Relaxed structures: Pnma PdSi(011) on Fm-3m BaO(100)

3 cells of PdSi(011) on 8 of BaO(100), with [100] along [001]; the film is strained by +4.6% and −1.5% in the plane and −1.4% along its normal. The learned potential PET-MAD placed the film on the substrate, for up to three pairs of terminations. DFT then relaxed up to 6 Å on each side of the interface, with the rest of the substrate held and the rest of the film rigid, and the same atoms of each slab alone.

The interface (56 Ba, 56 O, 48 Pd and 48 Si atoms), relaxed in r2SCAN+rVV10:
208
Lattice="3.9007 3.9007 0 -15.6027 15.6027 0 0 0 43.2" pbc="T T F"
Ba 0 3.9 6.83
Ba 3.9 3.9 6.83
Ba -3.901 7.8 6.83
Ba -0.001 7.8 6.83
Ba -7.802 11.701 6.83
Ba -3.901 11.701 6.83
Ba -11.703 15.601 6.83
Ba -7.802 15.601 6.83
O -1.955 5.843 6.968
O 1.946 5.843 6.968
O -5.856 9.743 6.968
O -1.955 9.743 6.968
O -9.757 13.644 6.968
O -5.856 13.644 6.968
O -13.657 17.545 6.968
O -9.757 17.545 6.968
O -0.007 3.905 9.501
O 3.893 3.905 9.501
O -3.908 7.806 9.501
O -0.007 7.806 9.501
O -7.809 11.706 9.501
O -3.908 11.706 9.501
O -11.709 15.607 9.501
O -7.809 15.607 9.501
Ba -1.947 1.954 9.559
Ba 1.953 1.954 9.559
Ba -5.848 5.855 9.559
Ba -1.947 5.855 9.559
Ba -9.749 9.755 9.559
Ba -5.848 9.755 9.559
Ba -13.649 13.656 9.559
Ba -9.749 13.656 9.559
Ba 0 0 12.339
O -1.95 1.95 12.339
O 1.95 1.95 12.339
Ba -3.901 3.901 12.339
Ba 0 3.901 12.339
O -5.851 5.851 12.339
O -1.95 5.851 12.339
Ba -7.801 7.801 12.339
Ba -3.901 7.801 12.339
O -9.752 9.752 12.339
O -5.851 9.752 12.339
Ba -11.702 11.702 12.339
Ba -7.801 11.702 12.339
O -13.652 13.652 12.339
O -9.752 13.652 12.339
Ba -11.702 15.603 12.339
O 0 0 15.098
Ba -1.95 1.95 15.098
Ba 1.95 1.95 15.098
O -3.901 3.901 15.098
O 0 3.901 15.098
Ba -5.851 5.851 15.098
Ba -1.95 5.851 15.098
O -7.801 7.801 15.098
O -3.901 7.801 15.098
Ba -9.752 9.752 15.098
Ba -5.851 9.752 15.098
O -11.702 11.702 15.098
O -7.801 11.702 15.098
Ba -13.652 13.652 15.098
Ba -9.752 13.652 15.098
O -11.702 15.603 15.098
Ba 0 0 17.856
O -1.95 1.95 17.856
O 1.95 1.95 17.856
Ba -3.901 3.901 17.856
Ba 0 3.901 17.856
O -5.851 5.851 17.856
O -1.95 5.851 17.856
Ba -7.801 7.801 17.856
Ba -3.901 7.801 17.856
O -9.752 9.752 17.856
O -5.851 9.752 17.856
Ba -11.702 11.702 17.856
Ba -7.801 11.702 17.856
O -13.652 13.652 17.856
O -9.752 13.652 17.856
Ba -11.702 15.603 17.856
O -0.146 3.829 20.496
Ba -5.839 5.886 20.47
O -3.837 7.903 20.517
O -7.773 11.719 20.506
Ba 1.925 5.837 20.568
O -7.682 7.737 20.594
Ba -9.702 9.719 20.57
Ba -5.827 9.789 20.628
Ba -9.686 13.556 20.641
O -7.872 15.664 20.626
Ba -9.737 17.499 20.571
Ba 1.87 1.964 20.726
O -3.866 3.877 20.665
Ba -1.952 5.879 20.656
O -11.675 19.465 20.688
O -11.767 15.549 21.023
O 1.773 2.626 23.137
O -9.597 9.714 23.099
O -2.203 6.041 23.16
O -5.735 9.721 23.177
O -9.667 13.598 23.177
Ba -4.073 4.191 23.319
Ba -7.766 7.921 23.291
Ba -7.609 15.31 23.359
Ba -11.637 19.145 23.402
Ba -7.686 11.598 23.831
Ba -11.445 15.163 23.781
Ba -3.838 8.058 23.907
Ba -0.15 3.976 23.986
O -9.758 17.21 24.31
O -5.588 6.127 24.379
O 1.133 6.292 24.466
Si -5.437 5.943 26.029
Si -9.634 17.249 25.98
Si 0.989 6.598 26.081
Si -0.027 0.955 26.235
Si -10.349 11.224 26.298
Si -4.6 11.985 26.362
Pd -1.554 7.584 26.888
Pd -3.02 5.033 26.989
Pd -6.141 8.212 27.037
Pd -11.309 13.515 26.955
Pd -11.89 18.069 26.975
Pd -6.785 12.862 27.131
Pd -8.801 14.973 27.144
Pd -13.367 15.538 27.113
Pd -0.837 3.118 27.173
Pd -3.628 9.661 27.245
Pd 1.647 4.535 27.349
Pd -8.197 10.333 27.356
Si -0.665 5.438 27.648
Si -3.855 7.284 27.592
Si -11.034 15.82 27.624
Si 1.434 2.159 27.81
Si -5.856 10.532 27.831
Si -9.073 12.638 27.805
Si -0.281 7.766 28.953
Si -11.438 12.205 28.989
Si -10.655 18.214 29.013
Si -1.016 1.786 29.138
Si -6.256 6.968 29.064
Si -5.47 12.957 29.123
Pd -12.252 14.489 29.747
Pd 2.686 3.347 29.792
Pd -1.873 4.087 29.766
Pd -2.529 8.548 29.764
Pd -7.034 9.242 29.794
Pd -7.764 13.797 29.783
Pd -4.034 6.16 29.916
Pd -9.855 15.991 29.944
Pd 0.533 5.582 29.999
Pd -4.664 10.741 30.099
Pd -9.261 11.41 30.093
Pd -14.428 16.592 30.093
Si 0.345 3.266 30.814
Si -1.717 6.372 30.778
Si -4.819 8.399 30.803
Si -6.925 11.576 30.819
Si -10.077 13.672 30.789
Si -12.085 16.761 30.8
Si -2.183 3.003 31.956
Si -7.384 8.204 31.956
Si -1.478 8.91 31.957
Si -12.585 13.405 31.956
Si -6.679 14.111 31.957
Si -11.88 19.312 31.957
Pd 1.481 4.578 32.692
Pd -3.051 5.245 32.687
Pd -3.72 9.779 32.692
Pd -8.252 10.446 32.687
Pd -8.921 14.98 32.692
Pd -13.453 15.646 32.687
Pd 0.003 2.128 32.977
Pd -0.601 6.724 32.974
Pd -5.197 7.329 32.977
Pd -5.802 11.925 32.974
Pd -10.398 12.53 32.977
Pd -11.003 17.126 32.974
Si 2.326 2.376 33.695
Si -0.848 4.402 33.697
Si -2.875 7.577 33.695
Si -6.049 9.603 33.697
Si -8.076 12.778 33.695
Si -11.25 14.804 33.697
Si -3.308 4.086 34.933
Si 2.644 4.835 34.938
Si -8.509 9.287 34.933
Si -2.556 10.036 34.938
Si -13.71 14.488 34.933
Si -7.757 15.237 34.938
Pd 1.097 1.17 35.486
Pd 0.359 5.636 35.486
Pd -4.104 6.371 35.486
Pd -4.842 10.836 35.486
Pd -9.305 11.571 35.486
Pd -10.043 16.037 35.486
Pd -1.032 3.219 35.766
Pd -1.69 7.763 35.761
Pd -6.233 8.42 35.766
Pd -6.891 12.964 35.761
Pd -11.434 13.621 35.766
Pd -12.092 18.165 35.761
Si 1.283 3.457 36.461
Si -1.925 5.449 36.458
Si -3.918 8.657 36.461
Si -7.125 10.65 36.458
Si -9.119 13.858 36.461
Si -12.326 15.851 36.458

The strained slab of Pnma PdSi(011) alone (48 Pd and 48 Si atoms), relaxed in r2SCAN+rVV10:
96
Lattice="3.9007 3.9007 0 -15.6027 15.6027 0 0 0 24" pbc="T T F"
Si 0.004 0.815 6.821
Si -5.196 6.017 6.823
Si 0.712 6.724 6.824
Si -10.397 11.218 6.824
Si -4.489 11.924 6.823
Si -9.69 17.128 6.822
Pd -0.884 3.05 7.626
Pd -1.522 7.612 7.626
Pd -6.084 8.25 7.626
Pd -6.723 12.812 7.626
Pd -11.285 13.451 7.626
Pd -11.924 18.014 7.626
Pd 1.65 4.5 7.861
Pd -2.972 5.079 7.861
Pd -3.551 9.701 7.861
Pd -8.172 10.279 7.861
Pd -8.752 14.901 7.862
Pd -13.373 15.48 7.862
Si 1.383 2.151 8.373
Si -0.625 5.345 8.374
Si -3.817 7.354 8.376
Si -5.826 10.545 8.375
Si -9.017 12.554 8.375
Si -11.026 15.747 8.374
Si -1.012 1.782 9.643
Si -6.214 6.984 9.644
Si -0.256 7.742 9.644
Si -11.415 12.185 9.644
Si -5.456 12.942 9.644
Si -10.656 18.142 9.643
Pd 2.677 3.365 10.382
Pd -1.839 4.053 10.382
Pd -2.525 8.567 10.382
Pd -7.04 9.253 10.382
Pd -7.726 13.768 10.382
Pd -12.241 14.454 10.383
Pd 0.554 5.551 10.659
Pd -4.025 6.176 10.66
Pd -4.648 10.752 10.661
Pd -9.225 11.376 10.66
Pd -9.848 15.951 10.66
Pd -14.426 16.577 10.66
Si 0.358 3.223 11.408
Si -1.696 6.371 11.407
Si -4.843 8.425 11.41
Si -6.897 11.572 11.407
Si -10.043 13.625 11.409
Si -12.098 16.772 11.407
Si -2.192 3.013 12.57
Si 3.714 3.719 12.572
Si -7.393 8.213 12.57
Si -1.487 8.92 12.572
Si -12.594 13.414 12.57
Si -6.688 14.12 12.572
Pd 1.472 4.587 13.306
Pd -3.06 5.254 13.301
Pd -3.729 9.788 13.306
Pd -8.261 10.455 13.301
Pd -8.93 14.989 13.306
Pd -13.462 15.656 13.301
Pd -0.006 2.137 13.591
Pd -0.61 6.734 13.589
Pd -5.207 7.338 13.591
Pd -5.811 11.934 13.589
Pd -10.407 12.539 13.591
Pd -11.012 17.135 13.589
Si 2.317 2.386 14.31
Si -0.858 4.411 14.312
Si -2.884 7.586 14.31
Si -6.059 9.612 14.312
Si -8.085 12.787 14.31
Si -11.259 14.813 14.312
Si -3.317 4.095 15.548
Si -8.518 9.296 15.548
Si -13.719 14.497 15.548
Si 2.635 4.845 15.553
Si -2.566 10.045 15.553
Si -7.767 15.246 15.553
Pd 1.087 1.179 16.101
Pd 0.349 5.645 16.101
Pd -4.114 6.38 16.101
Pd -4.851 10.846 16.101
Pd -9.314 11.581 16.101
Pd -10.052 16.047 16.101
Pd -1.041 3.228 16.381
Pd -1.699 7.772 16.375
Pd -6.242 8.429 16.381
Pd -6.9 12.973 16.375
Pd -11.443 13.63 16.381
Pd -12.101 18.174 16.375
Si 1.274 3.466 17.076
Si -1.934 5.459 17.073
Si -3.927 8.667 17.076
Si -7.135 10.66 17.073
Si -9.128 13.868 17.076
Si -12.335 15.861 17.073
